Relaxed structures: Fm-3m NaCl(100) on P41212 MgAs4(100)

6 cells of NaCl(100) on 1 of MgAs4(100), with [001] along [010]; the film is strained by −2.7% and −4.9% in the plane and +1.7% along its normal. The learned potential PET-MAD placed the film on the substrate, for up to three pairs of terminations. DFT then relaxed up to 6 Å on each side of the interface, with the rest of the substrate held and the rest of the film rigid, and the same atoms of each slab alone.

The interface (72 As, 42 Cl, 18 Mg and 42 Na atoms), relaxed in r2SCAN+rVV10:
174
Lattice="5.4005 0 0 0 15.8457 0 0 0 60.48" pbc="T T F"
As 2.732 2.511 7.644
Mg 4.222 0.405 7.723
As 3.221 13.855 8.132
As 1.204 1.001 8.682
As 4.999 12.583 9.212
Mg 3.665 3.809 9.747
As 2.402 15.122 10.036
As 5.34 1.953 10.522
As 3.64 11.221 10.697
As 4.871 5.984 10.813
As 0.599 13.863 11.035
As 1.708 3.222 11.482
As 0.035 9.971 11.479
As 3.026 7.196 11.859
Mg 4.367 15.784 12.01
Mg 1.687 11.908 12.559
As 0.295 4.761 12.739
As 2.847 1.95 13.179
As 4.453 8.678 13.266
As 3.256 13.863 13.541
As 2.162 5.942 13.773
As 0.946 0.746 14.009
As 2.577 9.904 14.187
As 5.04 12.63 14.595
Mg 3.766 3.961 14.715
Mg 1.066 7.923 15.283
As 2.34 15.1 15.403
As 5.277 1.98 15.811
As 3.646 11.138 15.989
As 4.862 5.942 16.226
As 0.538 13.865 16.473
As 1.754 3.215 16.71
As 0.124 9.903 16.887
As 3.061 7.177 17.295
Mg 4.334 0 17.415
Mg 1.634 11.884 17.983
As 0.361 4.708 18.104
As 2.824 1.981 18.511
As 4.455 8.669 18.689
As 3.238 13.865 18.926
As 2.162 5.942 19.173
As 0.946 0.746 19.41
As 2.577 9.904 19.588
As 5.04 12.63 19.995
Mg 3.766 3.961 20.116
Mg 1.066 7.923 20.684
As 2.34 15.1 20.804
As 5.277 1.98 21.212
As 3.646 11.138 21.389
As 4.862 5.942 21.626
As 0.538 13.865 21.873
As 1.754 3.215 22.11
As 0.124 9.903 22.288
As 3.061 7.177 22.696
Mg 4.334 0 22.816
Mg 1.634 11.884 23.384
As 0.361 4.708 23.504
As 2.824 1.981 23.912
As 4.455 8.669 24.089
As 3.238 13.865 24.326
As 2.162 5.942 24.574
As 0.946 0.746 24.811
As 2.577 9.904 24.988
As 5.04 12.63 25.396
Mg 3.766 3.961 25.516
Mg 1.066 7.923 26.084
As 2.34 15.1 26.204
As 5.277 1.98 26.612
As 3.646 11.138 26.79
As 4.868 5.92 27.061
As 0.559 13.856 27.268
As 1.732 3.247 27.526
As 0.145 9.924 27.623
As 3 7.098 28.094
Mg 4.34 15.801 28.19
Mg 1.65 11.921 28.798
As 0.339 4.678 28.979
As 4.416 8.665 29.333
As 2.772 2.084 29.437
As 3.293 13.87 29.743
As 1.135 0.564 29.939
As 2.235 5.832 30.031
As 2.63 9.93 30.296
As 5.061 12.564 30.815
Mg 0.997 8 31.02
As 2.387 15.131 31.618
As 3.82 10.87 32.198
As 0.524 13.893 32.618
As 0.037 9.335 33.037
Mg 1.43 11.509 33.39
Cl 0.695 1.327 35.798
Na 3.396 1.308 35.823
Cl 3.378 3.963 35.812
Na 3.374 6.629 35.846
Cl 0.892 11.877 35.826
Cl 3.399 14.474 35.821
Na 0.692 14.571 35.752
Na 0.678 3.95 35.904
Cl 0.673 6.566 35.852
Na 0.556 9.166 35.971
Cl 3.257 9.289 36.041
Na 3.604 11.879 36.108
Na 0.683 1.311 38.647
Na 3.376 3.957 38.65
Cl 0.687 14.503 38.649
Cl 3.384 1.316 38.684
Cl 0.676 3.948 38.718
Na 0.673 6.59 38.673
Cl 3.372 6.593 38.715
Na 3.385 14.543 38.667
Na 3.34 9.223 38.765
Cl 0.641 9.255 38.75
Na 0.741 11.882 38.797
Cl 3.433 11.893 38.779
Cl 0.682 1.316 41.542
Na 3.382 1.316 41.542
Na 0.682 3.957 41.542
Cl 3.382 3.957 41.542
Cl 0.682 6.598 41.542
Na 3.382 6.598 41.542
Na 0.682 9.239 41.542
Cl 3.382 9.239 41.542
Cl 0.682 11.88 41.542
Na 3.382 11.88 41.542
Na 0.682 14.521 41.542
Cl 3.382 14.521 41.542
Na 0.682 1.316 44.363
Cl 3.382 1.316 44.363
Cl 0.682 3.957 44.363
Na 3.382 3.957 44.363
Na 0.682 6.598 44.363
Cl 3.382 6.598 44.363
Cl 0.682 9.239 44.363
Na 3.382 9.239 44.363
Na 0.682 11.88 44.363
Cl 3.382 11.88 44.363
Cl 0.682 14.521 44.363
Na 3.382 14.521 44.363
Cl 0.682 1.316 47.185
Na 3.382 1.316 47.185
Na 0.682 3.957 47.185
Cl 3.382 3.957 47.185
Cl 0.682 6.598 47.185
Na 3.382 6.598 47.185
Na 0.682 9.239 47.185
Cl 3.382 9.239 47.185
Cl 0.682 11.88 47.185
Na 3.382 11.88 47.185
Na 0.682 14.521 47.185
Cl 3.382 14.521 47.185
Na 0.693 1.322 50.025
Cl 3.389 1.32 49.991
Cl 0.688 3.961 49.991
Na 3.393 3.963 50.025
Na 0.693 6.604 50.025
Cl 3.389 6.602 49.991
Cl 0.688 9.242 49.991
Na 3.393 9.245 50.025
Na 0.693 11.886 50.025
Cl 3.389 11.883 49.991
Cl 0.688 14.524 49.991
Na 3.393 14.527 50.025
Na 3.388 1.319 52.767
Na 0.687 3.96 52.767
Na 3.388 6.601 52.767
Na 0.687 9.242 52.767
Na 3.388 11.883 52.767
Na 0.687 14.524 52.767
Cl 0.688 1.318 52.887
Cl 3.388 3.959 52.887
Cl 0.688 6.6 52.887
Cl 3.388 9.241 52.887
Cl 0.688 11.882 52.887
Cl 3.388 14.523 52.887

The strained slab of Fm-3m NaCl(100) alone (42 Cl and 42 Na atoms), relaxed in r2SCAN+rVV10:
84
Lattice="5.4005 0 0 0 15.8457 0 0 0 30.24" pbc="T T F"
Cl 0.674 1.324 6.6
Cl 3.374 3.966 6.601
Cl 0.673 6.606 6.604
Cl 3.376 9.246 6.605
Cl 0.675 11.888 6.605
Cl 3.375 14.528 6.6
Na 3.373 1.327 6.726
Na 0.675 3.966 6.728
Na 3.373 6.606 6.725
Na 0.676 9.249 6.725
Na 3.374 11.888 6.726
Na 0.675 14.53 6.729
Na 0.669 1.325 9.447
Na 3.373 3.966 9.447
Na 0.669 6.605 9.447
Na 3.373 9.248 9.447
Na 3.373 14.529 9.44
Cl 3.369 1.323 9.487
Cl 0.67 3.964 9.489
Cl 3.369 6.604 9.491
Cl 0.671 9.245 9.49
Na 0.672 11.888 9.454
Cl 3.372 11.887 9.492
Cl 0.672 14.528 9.491
Cl 0.67 1.324 12.295
Na 3.37 1.324 12.295
Na 0.67 3.965 12.295
Cl 3.37 3.965 12.295
Cl 0.67 6.606 12.295
Na 3.37 6.606 12.295
Na 0.67 9.247 12.295
Cl 3.37 9.247 12.295
Cl 0.67 11.887 12.295
Na 3.37 11.887 12.295
Na 0.67 14.528 12.295
Cl 3.37 14.528 12.295
Na 0.67 1.324 15.116
Cl 3.37 1.324 15.116
Cl 0.67 3.965 15.116
Na 3.37 3.965 15.116
Na 0.67 6.606 15.116
Cl 3.37 6.606 15.116
Cl 0.67 9.247 15.116
Na 3.37 9.247 15.116
Na 0.67 11.887 15.116
Cl 3.37 11.887 15.116
Cl 0.67 14.528 15.116
Na 3.37 14.528 15.116
Cl 0.67 1.324 17.938
Na 3.37 1.324 17.938
Na 0.67 3.965 17.938
Cl 3.37 3.965 17.938
Cl 0.67 6.606 17.938
Na 3.37 6.606 17.938
Na 0.67 9.247 17.938
Cl 3.37 9.247 17.938
Cl 0.67 11.887 17.938
Na 3.37 11.887 17.938
Na 0.67 14.528 17.938
Cl 3.37 14.528 17.938
Cl 3.377 1.327 20.744
Cl 0.677 3.968 20.744
Cl 3.377 6.609 20.744
Cl 0.677 9.25 20.744
Cl 3.377 11.891 20.744
Cl 0.677 14.532 20.744
Na 0.681 1.329 20.778
Na 3.381 3.97 20.778
Na 0.681 6.611 20.778
Na 3.381 9.252 20.778
Na 0.681 11.893 20.778
Na 3.381 14.534 20.778
Na 3.376 1.327 23.52
Na 0.676 3.968 23.52
Na 3.376 6.609 23.52
Na 0.676 9.25 23.52
Na 3.376 11.891 23.52
Na 0.676 14.531 23.52
Cl 0.676 1.326 23.64
Cl 3.376 3.967 23.64
Cl 0.676 6.608 23.64
Cl 3.376 9.249 23.64
Cl 0.676 11.89 23.64
Cl 3.376 14.531 23.64

The interface (72 As, 42 Cl, 18 Mg and 42 Na atoms), relaxed in r2SCAN+rVV10:
174
Lattice="5.4005 0 0 0 15.8457 0 0 0 57.6" pbc="T T F"
As 3.163 13.802 6.635
Mg 1.707 11.593 6.839
As 2.862 9.39 7.355
As 4.816 12.487 7.839
As 0.354 0.22 7.879
As 2.418 14.98 8.641
Mg 1.173 8.073 8.899
As 5.264 2.165 9.007
As 3.48 10.894 9.18
As 4.889 5.956 9.32
As 0.485 13.808 9.62
As 1.848 3.292 9.862
As 0.074 10.016 10.257
As 3.167 7.163 10.529
Mg 4.325 0.043 10.611
As 0.377 4.742 11.224
Mg 1.678 11.896 11.247
As 2.805 1.98 11.665
As 4.465 8.673 11.973
As 3.265 13.885 12.118
As 2.162 5.942 12.361
As 0.946 0.746 12.598
As 2.577 9.904 12.775
As 5.04 12.63 13.183
Mg 3.766 3.961 13.303
Mg 1.066 7.923 13.871
As 2.34 15.1 13.992
As 5.277 1.98 14.399
As 3.646 11.138 14.577
As 4.862 5.942 14.814
As 0.538 13.865 15.061
As 1.754 3.215 15.298
As 0.124 9.903 15.476
As 3.061 7.177 15.883
Mg 4.334 0 16.004
Mg 1.634 11.884 16.572
As 0.361 4.708 16.692
As 2.824 1.981 17.099
As 4.455 8.669 17.277
As 3.238 13.865 17.514
As 2.162 5.942 17.761
As 0.946 0.746 17.998
As 2.577 9.904 18.176
As 5.04 12.63 18.584
Mg 3.766 3.961 18.704
Mg 1.066 7.923 19.272
As 2.34 15.1 19.392
As 5.277 1.98 19.8
As 3.646 11.138 19.977
As 4.862 5.942 20.214
As 0.538 13.865 20.462
As 1.754 3.215 20.699
As 0.124 9.903 20.876
As 3.061 7.177 21.284
Mg 4.334 0 21.404
Mg 1.634 11.884 21.972
As 0.361 4.708 22.092
As 2.824 1.981 22.5
As 4.455 8.669 22.678
As 3.238 13.865 22.915
As 2.162 5.942 23.162
As 0.946 0.746 23.399
As 2.577 9.904 23.576
As 5.04 12.63 23.984
Mg 3.766 3.961 24.104
Mg 1.066 7.923 24.672
As 2.34 15.1 24.793
As 5.277 1.98 25.2
As 3.646 11.138 25.378
As 4.897 5.939 25.634
As 0.564 13.836 25.864
As 1.777 3.2 26.02
As 0.086 9.874 26.312
Mg 4.375 15.829 26.727
As 3.086 7.121 26.771
Mg 1.622 11.799 27.338
As 0.49 4.719 27.474
As 2.807 1.869 27.737
As 4.504 8.604 28.142
As 3.112 13.901 28.354
As 2.221 5.918 28.695
As 0.822 0.984 28.806
Mg 3.907 3.795 29.14
As 2.527 9.704 29.063
As 5.104 12.77 29.263
As 3.104 11.685 30.121
As 2.146 15.247 30.173
As 0.247 2.456 30.638
As 0.433 13.896 31.246
Mg 4.407 0.339 31.418
Cl 4.73 5.877 33.846
Cl 4.564 0.556 33.888
Na 4.765 3.273 33.865
Na 2.029 5.889 33.931
Cl 2.028 8.535 33.909
Cl 4.721 11.141 33.878
Na 2.02 11.195 33.855
Cl 2.062 3.228 34.025
Na 4.729 8.509 33.95
Na 1.868 0.635 34.138
Na 4.785 13.713 34.158
Cl 2.099 13.866 34.171
Na 4.729 5.862 36.729
Na 2.029 8.518 36.745
Cl 4.737 3.208 36.759
Na 2.038 3.255 36.809
Cl 2.029 5.879 36.789
Cl 4.729 8.5 36.79
Na 4.727 11.132 36.758
Cl 2.027 11.153 36.784
Cl 1.989 0.598 36.852
Na 4.685 0.591 36.906
Na 2.047 13.779 36.893
Cl 4.746 13.802 36.869
Na 2.026 0.587 39.641
Cl 4.727 0.587 39.641
Cl 2.026 3.228 39.641
Na 4.727 3.228 39.641
Na 2.026 5.869 39.641
Cl 4.727 5.869 39.641
Cl 2.026 8.51 39.641
Na 4.727 8.51 39.641
Na 2.026 11.151 39.641
Cl 4.727 11.151 39.641
Cl 2.026 13.792 39.641
Na 4.727 13.792 39.641
Cl 2.026 0.587 42.463
Na 4.727 0.587 42.463
Na 2.026 3.228 42.463
Cl 4.727 3.228 42.463
Cl 2.026 5.869 42.463
Na 4.727 5.869 42.463
Na 2.026 8.51 42.463
Cl 4.727 8.51 42.463
Cl 2.026 11.151 42.463
Na 4.727 11.151 42.463
Na 2.026 13.792 42.463
Cl 4.727 13.792 42.463
Na 2.026 0.587 45.285
Cl 4.727 0.587 45.285
Cl 2.026 3.228 45.285
Na 4.727 3.228 45.285
Na 2.026 5.869 45.285
Cl 4.727 5.869 45.285
Cl 2.026 8.51 45.285
Na 4.727 8.51 45.285
Na 2.026 11.151 45.285
Cl 4.727 11.151 45.285
Cl 2.026 13.792 45.285
Na 4.727 13.792 45.285
Cl 2.033 0.591 48.091
Na 4.738 0.593 48.125
Na 2.038 3.234 48.125
Cl 4.733 3.232 48.091
Cl 2.033 5.872 48.091
Na 4.738 5.875 48.125
Na 2.038 8.516 48.125
Cl 4.733 8.514 48.091
Cl 2.033 11.154 48.091
Na 4.738 11.157 48.125
Na 2.038 13.798 48.125
Cl 4.733 13.795 48.091
Na 2.032 0.59 50.867
Na 4.732 3.231 50.867
Na 2.032 5.872 50.867
Na 4.732 8.513 50.867
Na 2.032 11.154 50.867
Na 4.732 13.795 50.867
Cl 4.733 0.589 50.987
Cl 2.033 3.23 50.987
Cl 4.733 5.871 50.987
Cl 2.033 8.512 50.987
Cl 4.733 11.153 50.987
Cl 2.033 13.794 50.987
